Relaxed structures from a DFT study of Bi in place of Hf at the 180° domain wall on (010) in polar orthorhombic (Pca21) Hf0.5Zr0.5O2

They can include metastable forms and reference structures, such as a clean host or a free molecule. Learned potentials proposed many of the starting structures, and made any amorphous part.

The defect with the wall at one place (BiHf27O112Zr28, charge -1), relaxed in r2SCAN+rVV10:
168
Lattice="5.0629 5.2509 0 -5.0629 5.2509 0 0.001 0.0001 35.2089" pbc="T T T"
O -1.289 1.375 0.255
O -3.836 6.498 0.257
O 1.226 6.499 0.257
O -1.289 6.627 0.254
Hf 0.011 2.802 1.165
Zr -2.523 5.072 1.169
Zr 2.54 5.072 1.169
Hf 0.01 8.053 1.165
O 1.894 3.267 2.127
O 1.894 8.518 2.127
O -0.628 4.557 2.155
O -0.628 9.808 2.155
O -0.609 1.933 2.902
O -3.153 5.894 2.926
O 1.91 5.894 2.926
O -0.609 7.184 2.902
Hf 0.039 0.171 3.865
Hf 0.039 5.422 3.865
Zr -2.493 7.701 3.858
Zr 2.57 7.701 3.858
O -1.221 3.859 4.822
O -3.767 4.008 4.819
O 1.296 4.008 4.819
O -1.221 9.11 4.822
O 1.299 1.383 5.245
O -1.217 6.484 5.243
O 3.846 6.484 5.243
O 1.299 6.633 5.245
Hf 0.041 2.796 6.188
Zr -2.491 5.076 6.194
Zr 2.572 5.076 6.194
Hf 0.041 8.047 6.188
O -3.149 3.269 7.138
O 1.914 3.269 7.138
O -0.604 4.557 7.163
O -0.604 9.809 7.163
O -0.615 1.933 7.91
O -3.156 5.891 7.938
O 1.907 5.891 7.938
O -0.615 7.184 7.91
Hf 0.024 0.176 8.889
Hf 0.024 5.427 8.888
Zr -2.509 7.698 8.883
Zr 2.554 7.698 8.883
O 1.244 3.875 9.807
O -1.271 3.999 9.81
O 3.792 3.999 9.81
O 1.244 9.126 9.807
O 1.275 1.371 10.258
O -1.24 6.503 10.261
O 3.822 6.503 10.261
O 1.275 6.621 10.258
Hf -0.018 2.802 11.194
Zr -2.548 5.072 11.201
Zr 2.515 5.071 11.201
Hf -0.018 8.052 11.194
O -1.899 3.265 12.132
O -1.899 8.516 12.13
O 0.624 4.558 12.16
O 0.623 9.81 12.159
O 0.617 1.929 12.905
O -1.9 5.898 12.928
O 3.164 5.897 12.928
O 0.619 7.179 12.903
Hf -0.029 0.168 13.894
Hf -0.03 5.419 13.896
Zr -2.561 7.704 13.889
Zr 2.502 7.701 13.889
O 1.224 3.854 14.835
O -1.293 4.013 14.83
O 3.77 4.013 14.826
O 1.224 9.103 14.828
O -1.28 1.385 15.249
O -3.826 6.48 15.241
O 1.238 6.476 15.242
O -1.28 6.638 15.245
Hf -0.024 2.79 16.221
Zr -2.56 5.077 16.23
Zr 2.51 5.077 16.233
Hf -0.024 8.044 16.221
O -1.873 3.28 17.164
O 0.653 4.536 17.2
O -1.874 8.526 17.16
O 0.635 9.803 17.177
O 0.656 1.907 17.9
O -1.85 5.913 17.923
O 3.207 5.898 17.938
O 0.672 7.15 17.887
Hf 0.002 0.154 18.935
Hf -0.007 5.425 18.916
Zr -2.545 7.705 18.915
Zr 2.537 7.697 18.915
O -1.264 4.007 19.846
O 1.261 9.096 19.772
O 1.248 3.865 19.86
O 3.79 3.995 19.855
O -3.795 6.496 20.247
O -1.258 1.372 20.297
O 1.252 6.499 20.267
O -1.265 6.639 20.262
Hf -0.014 2.814 21.249
Hf -0.004 8.041 21.239
Zr -2.513 5.075 21.25
Zr 2.5 5.067 21.257
O -4.352 4.546 22.017
O -1.847 3.295 22.235
O 0.604 4.616 22.186
O -1.811 8.598 22.261
O 0.736 2.049 22.917
O -1.895 5.921 22.996
O 2.992 5.956 22.986
O 0.583 7.251 23.013
Bi -0.046 0.135 23.898
Hf -0.02 5.426 23.967
Zr -2.54 7.71 24.007
Zr 2.493 7.724 24.002
O 1.207 3.896 24.925
O -1.282 4.03 24.952
O 3.701 3.912 25.066
O 1.296 8.998 25.113
O -1.358 1.451 25.44
O 1.208 6.45 25.357
O -1.262 6.596 25.364
O 1.31 1.367 25.503
Hf -0.019 2.81 26.324
Zr -2.563 5.085 26.342
Zr 2.491 5.088 26.338
Hf -0.045 8.009 26.357
O -1.84 3.328 27.369
O 0.663 4.543 27.352
O -1.864 8.548 27.385
O 0.634 9.8 27.362
O 0.604 1.94 28.098
O -1.875 5.922 28.087
O 3.167 5.912 28.098
O 0.656 7.158 28.067
Hf -0.052 0.172 29.031
Hf -0.043 5.416 29.038
Zr -2.588 7.706 29.037
Zr 2.502 7.711 29.026
O 1.217 3.861 30.029
O -1.294 4.022 30.034
O 3.765 4.022 30.036
O 1.221 9.104 30.022
O -1.318 1.396 30.443
O -3.865 6.475 30.446
O 1.198 6.479 30.437
O -1.314 6.641 30.434
Hf -0.048 2.794 31.37
Zr -2.582 5.08 31.373
Zr 2.482 5.084 31.373
Hf -0.047 8.046 31.364
O -1.914 3.274 32.346
O 3.146 3.273 32.344
O 0.605 4.55 32.372
O 0.605 9.8 32.371
O 0.605 1.935 33.115
O -1.916 5.89 33.14
O 3.148 5.89 33.142
O 0.607 7.186 33.111
Hf -0.034 0.176 34.069
Hf -0.035 5.429 34.068
Zr -2.564 7.698 34.06
Zr 2.498 7.697 34.062
O -1.257 3.88 35.013
O -3.804 3.994 35.016
O 1.259 3.995 35.016
O -1.257 9.131 35.012

The defect with the wall at one place (BiHf27O112Zr28, charge -1), relaxed in r2SCAN+rVV10:
168
Lattice="5.0629 5.2509 0 -5.0629 5.2509 0 0.001 0.0001 35.2089" pbc="T T T"
O -1.214 1.368 0.208
O -3.761 6.501 0.21
O 1.302 6.501 0.21
O -1.214 6.619 0.207
Hf 0.079 2.799 1.144
Hf 0.079 8.05 1.144
Zr -2.454 5.069 1.15
Zr 2.609 5.069 1.15
O -3.103 3.262 2.08
O 1.96 3.263 2.081
O -0.563 4.556 2.11
O -0.562 9.808 2.108
O -0.556 1.926 2.854
O -3.103 5.895 2.877
O 1.961 5.895 2.877
O -0.557 7.176 2.853
Hf 0.091 0.165 3.844
Hf 0.091 5.417 3.845
Zr -2.441 7.699 3.839
Zr 2.622 7.701 3.839
O -1.162 3.851 4.784
O -3.708 4.01 4.776
O 1.354 4.01 4.78
O -1.163 9.101 4.778
O -1.176 1.226 5.191
O -1.176 6.473 5.191
O -3.722 6.634 5.199
O 1.341 6.635 5.194
Hf 0.085 2.788 6.17
Zr -2.449 5.075 6.183
Zr 2.621 5.075 6.179
Hf 0.086 8.041 6.17
O -3.127 3.273 7.11
O 1.934 3.277 7.113
O -0.591 4.533 7.15
O -0.573 9.8 7.127
O -0.595 1.905 7.849
O -0.61 7.147 7.836
O -3.146 5.897 7.887
O 1.912 5.91 7.872
Hf 0.06 0.152 8.884
Hf 0.069 5.423 8.866
Zr -2.475 7.695 8.865
Zr 2.607 7.703 8.864
O -1.199 9.094 9.721
O -1.186 3.863 9.81
O -3.728 3.993 9.804
O 1.326 4.005 9.795
O 1.32 1.37 10.246
O -1.19 6.497 10.216
O 3.857 6.493 10.196
O 1.327 6.637 10.211
Hf 0.077 2.813 11.2
Zr -2.438 5.066 11.206
Zr 2.576 5.073 11.2
Hf 0.067 8.039 11.188
O -0.649 9.795 11.968
O -0.542 4.615 12.135
O -3.19 3.346 12.21
O 1.909 3.294 12.184
O -0.674 2.049 12.867
O 1.957 5.921 12.945
O -2.93 5.955 12.935
O -0.521 7.25 12.962
Bi 0.109 0.134 13.848
Hf 0.083 5.425 13.917
Zr -2.429 7.724 13.952
Zr 2.602 7.709 13.956
O -1.144 3.896 14.874
O 1.345 4.03 14.901
O -3.638 3.912 15.015
O -1.233 8.997 15.062
O -1.146 6.449 15.306
O 1.324 6.596 15.313
O -3.642 6.702 15.39
O -1.247 1.367 15.452
Hf 0.082 2.81 16.273
Zr -2.427 5.087 16.289
Zr 2.627 5.085 16.291
Hf 0.108 8.009 16.307
O -3.135 3.297 17.335
O 1.903 3.328 17.318
O -0.599 4.544 17.301
O -0.57 9.801 17.31
O -0.54 1.941 18.047
O -3.103 5.912 18.048
O 1.938 5.922 18.037
O -0.592 7.159 18.017
Hf 0.115 0.173 18.98
Hf 0.107 5.417 18.988
Zr -2.439 7.712 18.975
Zr 2.652 7.707 18.987
O -1.153 3.862 19.978
O -3.702 4.022 19.985
O 1.357 4.023 19.983
O -1.158 9.105 19.971
O -1.134 1.225 20.395
O -1.135 6.48 20.386
O -3.681 6.648 20.392
O 1.377 6.642 20.384
Hf 0.111 2.795 21.32
Zr -2.419 5.085 21.323
Zr 2.645 5.081 21.323
Hf 0.11 8.047 21.313
O -3.083 3.274 22.294
O 1.977 3.275 22.296
O -0.542 4.551 22.321
O -0.542 9.801 22.32
O -0.542 1.936 23.064
O -3.085 5.89 23.092
O 1.979 5.891 23.09
O -0.544 7.186 23.061
Hf 0.097 0.177 24.019
Hf 0.097 5.429 24.018
Zr -2.435 7.698 24.011
Zr 2.627 7.699 24.01
O 1.32 3.88 24.962
O -1.195 3.995 24.965
O 1.32 9.131 24.962
O -1.195 9.246 24.965
O -1.165 1.248 25.416
O -1.164 6.499 25.416
O -3.712 6.627 25.414
O 1.351 6.627 25.413
Hf 0.051 2.802 26.323
Zr -2.478 5.073 26.328
Zr 2.585 5.073 26.328
Hf 0.052 8.053 26.324
O -1.832 3.267 27.285
O -4.373 4.557 27.313
O 0.69 4.557 27.313
O -1.832 8.518 27.285
O 0.67 1.933 28.06
O -1.848 5.893 28.084
O 3.215 5.893 28.085
O 0.671 7.184 28.06
Hf 0.023 0.17 29.024
Hf 0.023 5.421 29.024
Zr -2.508 7.701 29.017
Zr 2.555 7.701 29.017
O 1.283 3.859 29.98
O -1.234 4.007 29.978
O 3.829 4.007 29.978
O 1.283 9.109 29.98
O -1.237 1.382 30.404
O -3.783 6.484 30.401
O 1.28 6.484 30.401
O -1.237 6.633 30.404
Hf 0.021 2.795 31.346
Hf 0.021 8.046 31.346
Zr -2.51 5.075 31.353
Zr 2.553 5.075 31.353
O -1.852 3.268 32.297
O 0.666 4.556 32.321
O -1.852 8.519 32.297
O 0.666 9.807 32.321
O 0.677 1.932 33.069
O -1.845 5.89 33.096
O 3.218 5.89 33.097
O 0.677 7.183 33.069
Hf 0.038 0.174 34.047
Hf 0.038 5.425 34.047
Zr -2.492 7.696 34.042
Zr 2.571 7.696 34.042
O -1.182 3.873 34.966
O -3.73 3.997 34.968
O 1.333 3.997 34.969
O -1.182 9.124 34.966

The defect with the wall at one place (BiHf27O112Zr28, charge -1), relaxed in r2SCAN+rVV10:
168
Lattice="5.0629 5.2509 0 -5.0629 5.2509 0 0.001 0.0001 35.2089" pbc="T T T"
O -1.276 1.371 0.234
O -3.824 6.498 0.236
O 1.239 6.498 0.236
O -1.276 6.622 0.234
Hf 0.021 2.8 1.156
Zr -2.512 5.069 1.161
Zr 2.551 5.069 1.161
Hf 0.021 8.051 1.156
O 1.906 3.262 2.105
O -0.616 4.556 2.133
O 1.906 8.513 2.105
O -0.616 9.807 2.133
O -0.602 1.928 2.88
O -3.147 5.893 2.904
O 1.916 5.893 2.904
O -0.602 7.179 2.88
Hf 0.046 0.167 3.857
Hf 0.046 5.418 3.857
Zr -2.486 7.699 3.85
Zr 2.577 7.699 3.85
O -1.209 3.856 4.8
O -3.756 4.005 4.797
O 1.307 4.005 4.798
O -1.209 9.106 4.8
O 1.303 1.379 5.224
O -1.214 6.482 5.221
O 3.849 6.483 5.221
O 1.303 6.629 5.223
Hf 0.049 2.794 6.179
Zr -2.483 5.072 6.187
Zr 2.58 5.072 6.186
Hf 0.049 8.044 6.179
O -3.139 3.263 7.116
O 1.922 3.264 7.117
O -0.596 4.556 7.141
O -0.595 9.808 7.14
O -0.613 1.927 7.89
O -3.154 5.89 7.916
O 1.909 5.89 7.915
O -0.613 7.179 7.889
Hf 0.028 0.173 8.88
Hf 0.028 5.423 8.88
Zr -2.505 7.696 8.876
Zr 2.558 7.694 8.875
O 1.246 3.872 9.788
O -1.27 3.997 9.789
O 3.793 3.998 9.785
O 1.247 9.12 9.782
O 1.277 1.367 10.236
O -1.239 6.5 10.239
O 3.824 6.501 10.242
O 1.278 6.615 10.236
Hf -0.014 2.798 11.185
Zr -2.547 5.067 11.192
Zr 2.523 5.067 11.196
Hf -0.013 8.052 11.184
O -1.899 3.258 12.105
O 0.629 4.553 12.143
O -1.9 8.504 12.101
O 0.612 9.82 12.121
O 0.619 1.924 12.887
O -1.885 5.894 12.909
O 3.172 5.88 12.923
O 0.634 7.166 12.875
Hf -0.005 0.156 13.899
Hf -0.014 5.427 13.881
Zr -2.552 7.699 13.879
Zr 2.53 7.692 13.879
O 1.259 9.102 14.729
O 1.245 3.87 14.818
O -1.268 3.998 14.804
O 3.787 3.986 14.812
O -3.798 6.499 15.215
O 1.249 6.501 15.234
O -1.269 6.633 15.229
O -1.261 1.365 15.264
Hf -0.016 2.813 16.209
Zr -2.517 5.071 16.212
Zr 2.497 5.064 16.218
Hf -0.008 8.039 16.199
O -4.358 4.545 16.976
O 0.599 4.616 17.144
O -1.852 3.292 17.194
O -1.817 8.595 17.219
O 0.729 2.052 17.881
O 2.985 5.952 17.95
O -1.902 5.918 17.959
O 0.577 7.252 17.975
Bi -0.049 0.135 18.858
Hf -0.022 5.425 18.928
Zr -2.542 7.709 18.967
Zr 2.489 7.723 18.964
O 1.206 3.896 19.886
O -1.283 4.029 19.913
O 3.699 3.91 20.027
O 1.295 8.997 20.075
O 1.207 6.449 20.317
O -1.263 6.596 20.325
O -1.359 1.451 20.4
O 1.308 1.366 20.463
Hf -0.02 2.81 21.285
Zr -2.564 5.085 21.302
Zr 2.49 5.088 21.3
Hf -0.046 8.009 21.318
O -1.837 3.33 22.331
O 0.666 4.54 22.315
O -1.86 8.551 22.349
O 0.637 9.798 22.325
O -1.873 5.923 23.046
O 0.658 7.157 23.026
O 0.606 1.939 23.056
O 3.168 5.913 23.057
Hf -0.053 0.171 23.992
Hf -0.044 5.415 23.999
Zr -2.59 7.707 23.997
Zr 2.501 7.712 23.985
O 1.216 3.857 24.996
O -1.294 4.028 25.002
O 3.765 4.027 25.004
O 1.221 9.099 24.989
O -1.319 1.404 25.399
O -3.866 6.467 25.402
O 1.198 6.471 25.393
O -1.314 6.649 25.392
Hf -0.044 2.79 26.335
Zr -2.578 5.084 26.338
Zr 2.486 5.088 26.338
Hf -0.042 8.042 26.328
O -1.881 3.291 27.333
O -1.882 8.541 27.331
O 0.64 4.53 27.36
O 0.641 9.779 27.358
O 0.628 1.914 28.057
O -1.891 5.91 28.081
O 3.173 5.909 28.082
O 0.63 7.165 28.053
Hf -0.047 0.165 29.032
Hf -0.047 5.418 29.032
Zr -2.579 7.705 29.023
Zr 2.484 7.704 29.024
O 1.215 3.852 30.011
O -1.301 4.014 30.007
O 3.762 4.014 30.008
O 1.215 9.102 30.011
O -1.313 1.389 30.422
O -3.86 6.476 30.419
O 1.203 6.477 30.419
O -1.313 6.64 30.421
Hf -0.048 2.792 31.36
Zr -2.579 5.078 31.366
Zr 2.483 5.078 31.366
Hf -0.048 8.043 31.361
O -1.914 3.272 32.325
O 3.149 3.272 32.325
O 0.605 4.552 32.349
O 0.605 9.803 32.349
O 0.615 1.932 33.092
O -1.907 5.889 33.12
O 3.156 5.889 33.12
O 0.615 7.183 33.092
Hf -0.025 0.175 34.061
Hf -0.025 5.426 34.061
Zr -2.555 7.695 34.054
Zr 2.509 7.695 34.054
O -1.244 3.875 34.991
O -3.792 3.995 34.994
O 1.271 3.995 34.994
O -1.244 9.126 34.991

The defect with the wall at one place (BiHf27O112Zr28, charge -1), relaxed in r2SCAN+rVV10:
168
Lattice="5.0629 5.2509 0 -5.0629 5.2509 0 0.001 0.0001 35.2089" pbc="T T T"
O -1.274 1.371 0.233
O -3.821 6.499 0.236
O 1.242 6.499 0.236
O -1.273 6.622 0.233
Hf 0.024 2.8 1.157
Zr -2.509 5.07 1.161
Zr 2.554 5.07 1.161
Hf 0.024 8.051 1.156
O 1.907 3.264 2.107
O -0.615 4.555 2.135
O 1.907 8.515 2.107
O -0.615 9.806 2.135
O -0.599 1.926 2.879
O -3.144 5.894 2.903
O 1.919 5.894 2.903
O -0.599 7.177 2.879
Zr -2.478 7.7 3.85
Zr 2.585 7.7 3.85
Hf 0.053 0.166 3.857
Hf 0.053 5.417 3.857
O -1.201 3.85 4.807
O -3.748 4.011 4.805
O 1.315 4.01 4.805
O -1.201 9.101 4.807
O 1.31 1.386 5.22
O -1.206 6.475 5.218
O 3.857 6.475 5.218
O 1.31 6.637 5.22
Hf 0.053 2.789 6.183
Zr -2.478 5.075 6.191
Zr 2.585 5.075 6.191
Hf 0.054 8.04 6.184
O -3.16 3.279 7.141
O 1.902 3.28 7.142
O -0.618 4.538 7.166
O -0.619 9.788 7.168
O -0.625 1.906 7.871
O -3.167 5.911 7.896
O 1.897 5.91 7.897
O -0.623 7.157 7.872
Hf 0.053 0.163 8.882
Hf 0.054 5.411 8.884
Zr -2.477 7.702 8.879
Zr 2.585 7.702 8.879
O -1.192 3.846 9.819
O -3.743 4.013 9.812
O 1.323 4.011 9.82
O -1.194 9.098 9.825
O 1.31 1.382 10.233
O -1.205 6.477 10.233
O 3.857 6.477 10.234
O 1.31 6.628 10.234
Hf 0.058 2.789 11.213
Zr -2.471 5.069 11.216
Zr 2.596 5.069 11.219
Hf 0.066 8.044 11.21
O -3.11 3.244 12.108
O 1.926 3.264 12.135
O -0.587 4.552 12.165
O -0.584 9.804 12.171
O -0.601 1.915 12.914
O -3.148 5.89 12.926
O 1.908 5.885 12.938
O -0.61 7.169 12.901
Hf 0.043 0.161 13.932
Hf 0.029 5.426 13.908
Zr -2.503 7.697 13.898
Zr 2.57 7.684 13.893
O 1.27 9.098 14.717
O 1.255 3.882 14.815
O -1.26 3.992 14.809
O 3.794 3.979 14.814
O 1.287 1.387 15.244
O -1.241 6.508 15.258
O 3.827 6.497 15.293
O 1.279 6.62 15.266
Hf -0.015 2.818 16.212
Zr -2.516 5.057 16.22
Zr 2.496 5.06 16.223
Hf -0.012 8.044 16.2
O -4.404 4.583 16.93
O 0.568 4.634 17.129
O -1.89 3.275 17.18
O -1.854 8.576 17.203
O 0.683 2.079 17.917
O -1.938 5.903 17.98
O 2.951 5.931 17.977
O 0.546 7.276 17.995
Bi -0.056 0.138 18.857
Hf -0.03 5.431 18.931
Zr -2.554 7.708 18.973
Zr 2.483 7.719 18.972
O 1.204 3.905 19.889
O -1.285 4.024 19.909
O 3.696 3.905 20.023
O 1.294 9 20.077
O 1.203 6.454 20.323
O -1.268 6.592 20.33
O -1.358 1.445 20.404
O 1.303 1.368 20.468
Hf -0.022 2.812 21.286
Zr -2.567 5.085 21.302
Zr 2.489 5.087 21.3
Hf -0.049 8.01 21.318
O -1.841 3.33 22.329
O 0.662 4.543 22.316
O -1.865 8.552 22.348
O 0.632 9.8 22.324
O -1.877 5.923 23.049
O 0.653 7.16 23.029
O 0.602 1.941 23.058
O 3.164 5.913 23.059
Hf -0.054 0.173 23.992
Hf -0.046 5.418 24
Zr -2.591 7.708 23.998
Zr 2.499 7.713 23.986
O 1.215 3.859 24.996
O -1.295 4.028 25.002
O 3.765 4.027 25.004
O 1.22 9.101 24.989
O -1.32 1.405 25.401
O -3.867 6.469 25.403
O 1.197 6.473 25.394
O -1.315 6.65 25.393
Hf -0.044 2.791 26.335
Zr -2.578 5.085 26.338
Zr 2.486 5.089 26.338
Hf -0.043 8.043 26.329
O -1.881 3.292 27.333
O -1.883 8.543 27.331
O 0.64 4.531 27.359
O 0.64 9.781 27.358
O 0.628 1.915 28.057
O -1.891 5.91 28.081
O 3.173 5.91 28.083
O 0.63 7.166 28.054
Hf -0.046 0.167 29.033
Hf -0.047 5.419 29.032
Zr -2.578 7.706 29.023
Zr 2.485 7.705 29.024
O 1.217 3.853 30.011
O -1.3 4.015 30.008
O 3.763 4.015 30.008
O 1.216 9.103 30.011
O -1.312 1.389 30.422
O -3.858 6.477 30.419
O 1.204 6.478 30.419
O -1.312 6.641 30.421
Hf -0.046 2.793 31.36
Zr -2.578 5.079 31.366
Zr 2.485 5.078 31.366
Hf -0.047 8.044 31.361
O -1.912 3.272 32.325
O 3.151 3.273 32.325
O 0.607 4.552 32.349
O 0.607 9.803 32.349
O 0.617 1.932 33.092
O -1.905 5.89 33.12
O 3.158 5.89 33.12
O 0.617 7.183 33.092
Hf -0.022 0.175 34.061
Hf -0.022 5.426 34.061
Zr -2.552 7.696 34.054
Zr 2.511 7.696 34.054
O -1.242 3.876 34.992
O -3.789 3.995 34.994
O 1.274 3.995 34.994
O -1.242 9.127 34.992

The defect with the wall at one place (BiHf27O112Zr28, charge -1), relaxed in r2SCAN+rVV10:
168
Lattice="5.0629 5.2509 0 -5.0629 5.2509 0 0.001 0.0001 35.2089" pbc="T T T"
O -1.222 1.372 0.229
O -3.769 6.5 0.232
O 1.294 6.5 0.232
O -1.222 6.623 0.229
Hf 0.075 2.8 1.152
Zr -2.458 5.071 1.157
Zr 2.605 5.071 1.157
Hf 0.075 8.051 1.152
O -3.107 3.265 2.103
O 1.956 3.265 2.103
O -0.566 4.555 2.131
O -0.566 9.806 2.131
O -0.552 1.928 2.874
O -3.097 5.894 2.899
O 1.966 5.894 2.899
O -0.552 7.179 2.874
Zr -2.433 7.701 3.846
Zr 2.63 7.701 3.846
Hf 0.098 0.167 3.852
Hf 0.099 5.418 3.852
O -1.157 3.851 4.803
O -3.704 4.011 4.801
O 1.359 4.012 4.801
O -1.157 9.102 4.803
O -1.163 1.224 5.213
O -1.163 6.475 5.213
O -3.709 6.638 5.216
O 1.354 6.638 5.215
Hf 0.095 2.789 6.179
Zr -2.436 5.077 6.187
Zr 2.627 5.077 6.187
Hf 0.095 8.04 6.179
O -3.123 3.282 7.139
O 1.939 3.282 7.14
O -0.582 4.536 7.166
O -0.58 9.787 7.165
O -0.586 1.907 7.866
O -3.131 5.912 7.891
O 1.933 5.912 7.891
O -0.588 7.157 7.865
Hf 0.091 0.161 8.878
Hf 0.092 5.412 8.879
Zr -2.44 7.703 8.873
Zr 2.623 7.705 8.873
O -1.157 3.844 9.826
O -3.703 4.018 9.818
O 1.36 4.018 9.821
O -1.158 9.094 9.819
O -1.17 1.222 10.223
O -1.171 6.47 10.223
O -3.716 6.638 10.23
O 1.347 6.64 10.226
Hf 0.093 2.787 11.21
Zr -2.442 5.076 11.221
Zr 2.629 5.075 11.218
Hf 0.093 8.042 11.207
O -3.121 3.273 12.149
O 1.943 3.276 12.15
O -0.584 4.534 12.188
O -0.567 9.801 12.166
O -0.589 1.904 12.887
O -3.139 5.898 12.925
O 1.917 5.912 12.909
O -0.605 7.147 12.873
Hf 0.068 0.152 13.923
Hf 0.076 5.425 13.902
Zr -2.467 7.694 13.902
Zr 2.613 7.703 13.902
O -1.179 3.866 14.844
O -3.722 3.991 14.841
O 1.332 4 14.82
O -1.192 9.099 14.76
O -1.197 1.247 15.237
O -1.176 6.505 15.257
O -3.732 6.613 15.286
O 1.336 6.635 15.251
Hf 0.089 2.812 16.231
Zr -2.415 5.066 16.244
Zr 2.581 5.065 16.229
Hf 0.08 8.046 16.226
O -0.638 9.806 17.006
O -3.164 3.347 17.241
O 1.942 3.274 17.189
O -0.501 4.62 17.151
O -0.643 2.055 17.918
O 1.969 5.901 17.985
O -2.834 5.955 17.986
O -0.475 7.276 18.019
Bi -4.929 5.381 18.877
Hf 0.063 5.436 18.951
Zr -2.423 7.74 18.983
Zr 2.599 7.667 18.981
O 1.292 3.911 19.881
O -1.197 4.013 19.905
O -1.252 9.165 20.018
O 1.403 8.999 20.068
O -1.239 1.344 20.45
O -1.159 6.497 20.363
O 1.31 6.545 20.351
O -3.631 6.709 20.446
Hf 0.054 2.816 21.279
Zr -2.474 5.076 21.302
Zr 2.579 5.083 21.306
Hf 0.046 8.014 21.317
O -1.78 3.317 22.319
O -4.367 4.562 22.304
O 0.719 4.554 22.303
O -1.8 8.542 22.332
O 0.706 7.174 23.047
O 0.667 1.943 23.055
O -1.821 5.91 23.065
O 3.214 5.9 23.083
Hf 0.017 0.173 23.989
Hf 0.025 5.419 23.999
Zr -2.519 7.704 23.995
Zr 2.569 7.71 23.991
O 1.287 3.861 24.99
O -1.224 4.023 24.997
O 3.837 4.021 24.998
O 1.29 9.107 24.983
O -1.245 1.401 25.403
O -3.795 6.473 25.399
O 1.27 6.477 25.399
O -1.243 6.647 25.396
Hf 0.026 2.793 26.332
Zr -2.508 5.086 26.333
Zr 2.557 5.087 26.333
Hf 0.027 8.044 26.325
O -1.816 3.292 27.328
O -1.817 8.542 27.327
O -4.357 4.532 27.353
O 0.706 4.533 27.355
O 0.691 1.916 28.055
O -1.829 5.91 28.079
O 3.235 5.91 28.081
O 0.69 7.168 28.054
Hf 0.017 0.167 29.028
Hf 0.016 5.419 29.028
Zr -2.515 7.706 29.019
Zr 2.547 7.706 29.02
O 1.278 3.853 30.006
O -1.239 4.015 30.003
O 3.824 4.015 30.004
O 1.277 9.104 30.006
O -1.251 1.389 30.418
O -3.797 6.478 30.416
O 1.265 6.479 30.416
O -1.251 6.64 30.418
Hf 0.013 2.794 31.356
Zr -2.518 5.079 31.361
Zr 2.544 5.079 31.361
Hf 0.013 8.045 31.356
O -1.855 3.272 32.321
O 0.664 4.553 32.345
O -1.855 8.523 32.321
O 0.664 9.804 32.345
O 0.672 1.933 33.089
O -1.85 5.89 33.116
O 3.213 5.89 33.116
O 0.672 7.184 33.089
Zr -2.499 7.696 34.05
Zr 2.564 7.696 34.05
Hf 0.031 0.176 34.056
Hf 0.031 5.427 34.056
O -1.19 3.876 34.988
O -3.737 3.996 34.991
O 1.326 3.995 34.991
O -1.19 9.127 34.988
